Relaxed structures from a DFT study of CH3O adsorbed on Ru(0001) precovered with 1.3 PhEt per nm²

They can include metastable forms and reference structures, such as a clean host or a free molecule. Learned potentials proposed many of the starting structures, and made any amorphous part.

A slab (C17H23ORu100), relaxed in rev-vdW-DF2 with the first 50 atoms held:
141
Lattice="13.5531 0 0 -6.7765 11.7373 0 0 0 25" pbc="T T F"
Ru 0 1.565 6
Ru 2.711 1.565 6
Ru 5.421 1.565 6
Ru 8.132 1.565 6
Ru 10.842 1.565 6
Ru -1.355 3.912 6
Ru 1.355 3.912 6
Ru 4.066 3.912 6
Ru 6.777 3.912 6
Ru 9.487 3.912 6
Ru -2.711 6.26 6
Ru 0 6.26 6
Ru 2.711 6.26 6
Ru 5.421 6.26 6
Ru 8.132 6.26 6
Ru -4.066 8.607 6
Ru -1.355 8.607 6
Ru 1.355 8.607 6
Ru 4.066 8.607 6
Ru 6.776 8.607 6
Ru -5.421 10.955 6
Ru -2.711 10.955 6
Ru 0 10.955 6
Ru 2.711 10.955 6
Ru 5.421 10.955 6
Ru 1.355 0.782 8.138
Ru 4.066 0.782 8.138
Ru 6.777 0.782 8.138
Ru 9.487 0.782 8.138
Ru 12.198 0.782 8.138
Ru 0 3.13 8.138
Ru 2.711 3.13 8.138
Ru 5.421 3.13 8.138
Ru 8.132 3.13 8.138
Ru 10.843 3.13 8.138
Ru -1.355 5.477 8.138
Ru 1.355 5.477 8.138
Ru 4.066 5.477 8.138
Ru 6.777 5.477 8.138
Ru 9.487 5.477 8.138
Ru -2.711 7.825 8.138
Ru 0 7.825 8.138
Ru 2.711 7.825 8.138
Ru 5.421 7.825 8.138
Ru 8.132 7.825 8.138
Ru -4.066 10.172 8.138
Ru -1.355 10.172 8.138
Ru 1.355 10.172 8.138
Ru 4.066 10.172 8.138
Ru 6.777 10.172 8.138
Ru 0.003 1.562 10.275
Ru 2.709 1.562 10.275
Ru 5.426 1.565 10.278
Ru 8.137 1.564 10.261
Ru 10.842 1.573 10.267
Ru -1.36 3.905 10.295
Ru 1.355 3.911 10.278
Ru 4.065 3.914 10.281
Ru 6.773 3.914 10.275
Ru 9.488 3.908 10.261
Ru -2.722 6.253 10.264
Ru 0.009 6.257 10.267
Ru 2.711 6.259 10.261
Ru 5.418 6.262 10.261
Ru 8.133 6.261 10.275
Ru -4.066 8.612 10.284
Ru -1.361 8.615 10.264
Ru 1.357 8.611 10.298
Ru 4.069 8.605 10.262
Ru 6.779 8.607 10.276
Ru -5.414 10.957 10.278
Ru -2.716 10.95 10.266
Ru 0.001 10.96 10.282
Ru 2.713 10.957 10.284
Ru 5.418 10.954 10.278
Ru 1.357 0.781 12.34
Ru 4.068 0.778 12.337
Ru 6.751 0.767 12.33
Ru 12.229 0.756 12.32
Ru 0.037 3.131 12.326
Ru 2.711 3.089 12.332
Ru 5.396 3.106 12.316
Ru 1.364 5.444 12.317
Ru -1.334 5.508 12.33
Ru 6.784 5.491 12.311
Ru 9.45 5.491 12.321
Ru -0.041 7.84 12.34
Ru 8.165 7.829 12.327
Ru -4.065 10.175 12.341
Ru -1.358 10.213 12.332
Ru 1.319 10.175 12.325
Ru 4.081 10.169 12.318
Ru 6.806 10.193 12.327
Ru 9.493 0.739 12.439
Ru 8.078 3.15 12.43
Ru 10.892 3.143 12.444
Ru 4.052 5.429 12.449
Ru -2.698 7.815 12.355
Ru 2.675 7.849 12.427
Ru 5.476 7.851 12.425
O -1.357 7.046 13.899
C 8.822 1.103 14.534
C 10.251 1.172 14.534
C 8.037 2.335 14.523
C 8.7 3.602 14.516
C 10.162 3.661 14.502
C 4.802 5.807 14.524
C 2.654 7.077 14.509
C 5.54 7.071 14.515
C 3.37 8.32 14.504
C 4.832 8.316 14.514
C 10.953 2.461 14.564
C 3.366 5.791 14.562
H 8.341 0.207 14.935
H 10.805 0.311 14.924
H 7.018 2.281 14.914
H 8.171 4.471 14.916
H 10.622 4.577 14.887
H 5.32 4.934 14.935
H 1.637 7.084 14.912
H 6.56 7.062 14.908
H 2.865 9.204 14.904
H 5.341 9.198 14.912
H -0.651 1.642 14.992
H -0.713 3.408 14.986
H 1.621 4.588 14.959
H 3.144 3.703 15.059
C -1.272 2.505 15.296
C 2.668 4.669 15.309
C -1.376 7.106 15.32
H -1.289 8.155 15.646
H -0.535 6.518 15.728
H -2.325 6.69 15.697
C 12.098 2.503 16.82
C 2.692 4.892 16.827
H 2.203 5.84 17.099
H 11.556 1.603 17.153
H 11.523 3.382 17.151
H 3.726 4.928 17.204
H -0.48 2.519 17.329
H 2.168 4.076 17.348

A slab (C17H23ORu100), relaxed in rev-vdW-DF2 with the first 50 atoms held:
141
Lattice="13.5531 0 0 -6.7765 11.7373 0 0 0 25" pbc="T T F"
Ru 0 1.565 6
Ru 2.711 1.565 6
Ru 5.421 1.565 6
Ru 8.132 1.565 6
Ru 10.842 1.565 6
Ru -1.355 3.912 6
Ru 1.355 3.912 6
Ru 4.066 3.912 6
Ru 6.777 3.912 6
Ru 9.487 3.912 6
Ru -2.711 6.26 6
Ru 0 6.26 6
Ru 2.711 6.26 6
Ru 5.421 6.26 6
Ru 8.132 6.26 6
Ru -4.066 8.607 6
Ru -1.355 8.607 6
Ru 1.355 8.607 6
Ru 4.066 8.607 6
Ru 6.776 8.607 6
Ru -5.421 10.955 6
Ru -2.711 10.955 6
Ru 0 10.955 6
Ru 2.711 10.955 6
Ru 5.421 10.955 6
Ru 1.355 0.782 8.138
Ru 4.066 0.782 8.138
Ru 6.777 0.782 8.138
Ru 9.487 0.782 8.138
Ru 12.198 0.782 8.138
Ru 0 3.13 8.138
Ru 2.711 3.13 8.138
Ru 5.421 3.13 8.138
Ru 8.132 3.13 8.138
Ru 10.843 3.13 8.138
Ru -1.355 5.477 8.138
Ru 1.355 5.477 8.138
Ru 4.066 5.477 8.138
Ru 6.777 5.477 8.138
Ru 9.487 5.477 8.138
Ru -2.711 7.825 8.138
Ru 0 7.825 8.138
Ru 2.711 7.825 8.138
Ru 5.421 7.825 8.138
Ru 8.132 7.825 8.138
Ru -4.066 10.172 8.138
Ru -1.355 10.172 8.138
Ru 1.355 10.172 8.138
Ru 4.066 10.172 8.138
Ru 6.777 10.172 8.138
Ru 6.778 8.603 10.244
Ru -0.003 10.954 10.244
Ru 0.008 1.562 10.254
Ru 2.709 1.568 10.285
Ru 5.423 1.563 10.279
Ru 8.134 1.561 10.278
Ru 10.835 1.564 10.276
Ru -1.355 3.915 10.262
Ru 1.358 3.913 10.282
Ru 4.068 3.912 10.285
Ru 6.775 3.911 10.279
Ru 9.487 3.914 10.289
Ru -2.714 6.258 10.268
Ru 0.002 6.252 10.284
Ru 2.712 6.26 10.269
Ru 5.426 6.263 10.275
Ru 8.129 6.263 10.277
Ru -4.063 8.608 10.26
Ru -1.35 8.602 10.274
Ru 1.352 8.599 10.276
Ru 4.066 8.607 10.268
Ru 5.419 10.946 10.291
Ru -5.42 10.951 10.274
Ru -2.705 10.955 10.289
Ru 2.71 10.957 10.288
Ru 1.402 0.79 12.326
Ru 12.19 0.817 12.339
Ru 2.715 3.127 12.341
Ru 5.404 3.171 12.335
Ru 8.144 3.175 12.329
Ru -1.367 5.518 12.337
Ru 1.358 5.479 12.337
Ru 4.036 5.453 12.332
Ru 9.519 5.462 12.333
Ru -2.7 7.785 12.323
Ru 0.003 7.765 12.347
Ru 2.696 7.785 12.325
Ru -4.06 10.183 12.334
Ru 4.06 10.179 12.34
Ru 4.018 0.811 12.355
Ru 6.781 0.834 12.416
Ru 9.495 0.78 12.351
Ru -0.007 3.123 12.355
Ru 10.851 3.13 12.362
Ru 6.776 5.435 12.351
Ru 5.38 7.797 12.41
Ru 8.166 7.809 12.373
Ru -1.378 10.149 12.366
Ru 1.379 10.149 12.366
Ru 6.783 10.2 12.368
O -1.348 2.348 13.885
C 5.548 0.053 14.436
C 8.011 0.055 14.427
C 6.692 7.146 14.435
C 5.472 9.287 14.427
C 5.425 7.842 14.547
C 7.96 7.842 14.514
C 7.952 9.282 14.48
C 0.004 9.635 14.483
C 6.718 10.023 14.511
C -1.249 10.341 14.508
C 1.257 10.342 14.507
C 6.778 0.807 14.556
H 4.621 0.579 14.718
H 8.937 0.583 14.715
H 6.694 6.079 14.717
H 4.56 9.836 14.718
H 0.005 8.578 14.78
H -4.685 9.811 14.777
H 8.819 7.321 14.942
H -2.12 9.85 14.948
H 6.711 11.029 14.939
H 5.888 2.711 14.987
H 7.657 2.72 14.974
H 4.22 6.126 15.009
H 3.327 7.645 14.968
H 2.126 9.855 14.956
C 6.778 2.125 15.293
C -1.332 2.367 15.308
C 4.285 7.194 15.297
H 11.334 1.835 15.692
H -0.415 1.872 15.671
H -1.349 3.411 15.659
C 6.79 1.94 16.816
C 4.437 7.323 16.818
H 7.685 1.385 17.139
H 4.471 8.38 17.124
H 5.905 1.379 17.152
H 5.365 6.843 17.162
H 6.79 2.914 17.328
H 3.593 6.845 17.337

A slab (C17H23ORu100), relaxed in rev-vdW-DF2 with the first 50 atoms held:
141
Lattice="13.5531 0 0 -6.7765 11.7373 0 0 0 25" pbc="T T F"
Ru 0 1.565 6
Ru 2.711 1.565 6
Ru 5.421 1.565 6
Ru 8.132 1.565 6
Ru 10.842 1.565 6
Ru -1.355 3.912 6
Ru 1.355 3.912 6
Ru 4.066 3.912 6
Ru 6.777 3.912 6
Ru 9.487 3.912 6
Ru -2.711 6.26 6
Ru 0 6.26 6
Ru 2.711 6.26 6
Ru 5.421 6.26 6
Ru 8.132 6.26 6
Ru -4.066 8.607 6
Ru -1.355 8.607 6
Ru 1.355 8.607 6
Ru 4.066 8.607 6
Ru 6.776 8.607 6
Ru -5.421 10.955 6
Ru -2.711 10.955 6
Ru 0 10.955 6
Ru 2.711 10.955 6
Ru 5.421 10.955 6
Ru 1.355 0.782 8.138
Ru 4.066 0.782 8.138
Ru 6.777 0.782 8.138
Ru 9.487 0.782 8.138
Ru 12.198 0.782 8.138
Ru 0 3.13 8.138
Ru 2.711 3.13 8.138
Ru 5.421 3.13 8.138
Ru 8.132 3.13 8.138
Ru 10.843 3.13 8.138
Ru -1.355 5.477 8.138
Ru 1.355 5.477 8.138
Ru 4.066 5.477 8.138
Ru 6.777 5.477 8.138
Ru 9.487 5.477 8.138
Ru -2.711 7.825 8.138
Ru 0 7.825 8.138
Ru 2.711 7.825 8.138
Ru 5.421 7.825 8.138
Ru 8.132 7.825 8.138
Ru -4.066 10.172 8.138
Ru -1.355 10.172 8.138
Ru 1.355 10.172 8.138
Ru 4.066 10.172 8.138
Ru 6.777 10.172 8.138
Ru 6.773 8.605 10.244
Ru 0.002 1.565 10.262
Ru 2.708 1.565 10.284
Ru 5.419 1.561 10.278
Ru 8.129 1.566 10.294
Ru 10.84 1.562 10.285
Ru -1.35 3.915 10.27
Ru 1.356 3.91 10.272
Ru 4.066 3.913 10.283
Ru 6.775 3.901 10.274
Ru 9.494 3.917 10.264
Ru -2.713 6.266 10.27
Ru 0 6.253 10.284
Ru 2.709 6.26 10.266
Ru 5.424 6.263 10.288
Ru 8.135 6.263 10.267
Ru -4.062 8.609 10.258
Ru -1.35 8.605 10.28
Ru 1.353 8.6 10.274
Ru 4.066 8.607 10.267
Ru 5.419 10.946 10.276
Ru -5.421 10.952 10.271
Ru -2.709 10.958 10.288
Ru -0.003 10.957 10.252
Ru 2.706 10.956 10.291
Ru 1.359 0.813 12.329
Ru 9.532 0.798 12.345
Ru 12.191 0.808 12.326
Ru 0.008 3.123 12.34
Ru 2.72 3.126 12.339
Ru 10.896 3.103 12.32
Ru 5.386 3.159 12.337
Ru -1.349 5.486 12.334
Ru 1.348 5.473 12.34
Ru 4.023 5.453 12.33
Ru 6.733 5.458 12.318
Ru -2.702 7.784 12.323
Ru 0.004 7.769 12.346
Ru 2.696 7.789 12.323
Ru -4.07 10.176 12.33
Ru 4.057 10.19 12.344
Ru 4.009 0.797 12.355
Ru 6.788 0.827 12.413
Ru 8.182 3.196 12.367
Ru 9.499 5.439 12.363
Ru 5.378 7.801 12.422
Ru 8.162 7.82 12.367
Ru -1.39 10.153 12.37
Ru 1.373 10.152 12.376
Ru 6.777 10.2 12.366
O 8.693 4.469 14.077
C 6.645 7.139 14.441
C 5.477 9.306 14.44
C -1.376 11.63 14.418
C 7.85 0.151 14.476
C 7.932 7.806 14.505
C 7.957 9.245 14.477
C 0.067 9.614 14.485
C 6.738 10.013 14.512
C -1.253 10.194 14.513
C 1.24 10.443 14.519
C 6.551 0.771 14.555
C 5.399 7.863 14.564
H 4.424 0.329 14.691
H 6.629 6.074 14.72
H 4.578 9.877 14.727
H 8.715 0.759 14.783
H 10.407 3.494 14.826
H 0.168 8.561 14.779
H -4.668 9.753 14.774
H 5.434 2.571 14.888
H 8.78 7.261 14.926
H -2.074 9.609 14.937
H 6.756 11.021 14.933
H 7.184 2.766 15.026
H 4.158 6.171 15.015
H 3.294 7.707 14.971
H 2.151 10.043 14.971
C 9.537 4.097 15.164
C 6.356 2.086 15.274
C 4.242 7.236 15.305
H 9.922 5.005 15.66
H 8.962 3.502 15.896
C 6.245 1.91 16.794
C 4.388 7.36 16.827
H 5.395 1.264 17.06
H 4.442 8.416 17.136
H 7.159 1.452 17.205
H 5.306 6.862 17.174
H 6.098 2.882 17.289
H 3.534 6.896 17.34

A slab (C17H23ORu100), relaxed in rev-vdW-DF2 with the first 50 atoms held:
141
Lattice="13.5531 0 0 -6.7765 11.7373 0 0 0 25" pbc="T T F"
Ru 0 1.565 6
Ru 2.711 1.565 6
Ru 5.421 1.565 6
Ru 8.132 1.565 6
Ru 10.842 1.565 6
Ru -1.355 3.912 6
Ru 1.355 3.912 6
Ru 4.066 3.912 6
Ru 6.777 3.912 6
Ru 9.487 3.912 6
Ru -2.711 6.26 6
Ru 0 6.26 6
Ru 2.711 6.26 6
Ru 5.421 6.26 6
Ru 8.132 6.26 6
Ru -4.066 8.607 6
Ru -1.355 8.607 6
Ru 1.355 8.607 6
Ru 4.066 8.607 6
Ru 6.776 8.607 6
Ru -5.421 10.955 6
Ru -2.711 10.955 6
Ru 0 10.955 6
Ru 2.711 10.955 6
Ru 5.421 10.955 6
Ru 1.355 0.782 8.138
Ru 4.066 0.782 8.138
Ru 6.777 0.782 8.138
Ru 9.487 0.782 8.138
Ru 12.198 0.782 8.138
Ru 0 3.13 8.138
Ru 2.711 3.13 8.138
Ru 5.421 3.13 8.138
Ru 8.132 3.13 8.138
Ru 10.843 3.13 8.138
Ru -1.355 5.477 8.138
Ru 1.355 5.477 8.138
Ru 4.066 5.477 8.138
Ru 6.777 5.477 8.138
Ru 9.487 5.477 8.138
Ru -2.711 7.825 8.138
Ru 0 7.825 8.138
Ru 2.711 7.825 8.138
Ru 5.421 7.825 8.138
Ru 8.132 7.825 8.138
Ru -4.066 10.172 8.138
Ru -1.355 10.172 8.138
Ru 1.355 10.172 8.138
Ru 4.066 10.172 8.138
Ru 6.777 10.172 8.138
Ru -1.357 8.606 10.242
Ru 5.42 10.958 10.245
Ru 0 1.561 10.278
Ru 2.714 1.566 10.285
Ru 5.422 1.561 10.27
Ru 8.129 1.566 10.286
Ru 10.845 1.562 10.278
Ru -1.354 3.913 10.275
Ru 1.356 3.915 10.281
Ru 4.063 3.909 10.264
Ru 6.779 3.909 10.263
Ru 9.486 3.918 10.283
Ru -2.703 6.261 10.278
Ru -0.006 6.259 10.277
Ru 2.706 6.262 10.273
Ru 5.422 6.26 10.277
Ru 8.137 6.261 10.274
Ru -4.065 8.608 10.268
Ru 1.359 8.611 10.263
Ru 4.069 8.599 10.275
Ru 6.774 8.6 10.277
Ru -5.424 10.958 10.287
Ru -2.713 10.95 10.281
Ru 0.008 10.951 10.275
Ru 2.716 10.957 10.29
Ru 4.057 0.814 12.327
Ru 6.786 0.814 12.327
Ru 2.672 3.114 12.341
Ru 8.171 3.11 12.339
Ru 0.017 3.173 12.333
Ru 10.824 3.171 12.333
Ru 1.386 5.457 12.331
Ru 9.458 5.451 12.33
Ru 2.716 7.787 12.32
Ru 5.419 7.811 12.343
Ru 8.115 7.79 12.321
Ru -4.067 10.182 12.343
Ru 1.361 10.184 12.336
Ru 1.409 0.804 12.354
Ru 9.438 0.809 12.357
Ru 12.2 0.834 12.409
Ru 5.422 3.132 12.362
Ru -1.353 5.433 12.353
Ru 4.065 5.477 12.367
Ru 6.773 5.473 12.359
Ru -2.753 7.799 12.414
Ru 0.028 7.809 12.367
Ru 4.042 10.147 12.373
Ru -1.351 10.205 12.37
Ru 6.801 10.155 12.365
O 5.431 4.681 13.87
C 13.413 0.018 14.438
C 10.951 0.05 14.433
C -1.455 7.157 14.438
C -2.699 9.283 14.43
C -0.194 7.868 14.507
C -0.22 9.31 14.483
C 5.376 9.616 14.476
C -1.462 10.032 14.516
C 4.134 10.341 14.514
C 6.641 10.308 14.506
C 12.192 0.788 14.551
C -2.728 7.837 14.553
H 0.793 0.532 14.721
H 10.03 0.59 14.715
H -1.44 6.09 14.72
H -3.618 9.822 14.717
H 5.362 8.558 14.774
H 0.689 9.848 14.782
H 0.67 7.358 14.94
H 3.253 9.861 14.946
H -1.484 11.043 14.93
H -0.451 2.683 14.986
H 11.334 2.708 14.977
H 9.639 6.105 15
H 8.725 7.612 14.953
H 7.5 9.806 14.958
C 12.208 2.104 15.292
C 5.45 4.642 15.295
C -3.866 7.173 15.291
H 6.357 4.114 15.63
H 4.554 4.113 15.655
H 5.454 5.674 15.685
C 12.197 1.914 16.814
C -3.731 7.302 16.814
H -0.477 1.341 17.147
H 11.296 1.37 17.137
H -3.716 8.358 17.123
H -2.799 6.835 17.166
H -1.343 2.886 17.329
H 8.981 6.809 17.324
